Relaxed crystal structures

CaPrAlO4 (I4mm), relaxed in r2SCAN:
{"group": "I4mm", "cell": {"a": 3.682, "c": 12.249}, "sites": [["Ca", "2a", 0, 0, 0], ["Pr", "2a", 0, 0, 0.2843], ["Al", "2a", 0, 0, 0.6309], ["O", "2a", 0, 0, 0.4773], ["O", "2a", 0, 0, 0.8109], ["O", "4b", 0, 0.5, 0.1435]]}

CaPrAlO4 (Cmcm), relaxed in r2SCAN:
{"group": "Cmcm", "cell": {"a": 5.221, "b": 12.164, "c": 5.227}, "sites": [["Al", "4c", 0, 0.2528, 0.25], ["Ca", "4c", 0, 0.6064, 0.25], ["Pr", "4c", 0, 0.8904, 0.25], ["O", "4c", 0, 0.4148, 0.25], ["O", "4c", 0, 0.0849, 0.25], ["O", "8d", 0.25, 0.25, 0]]}
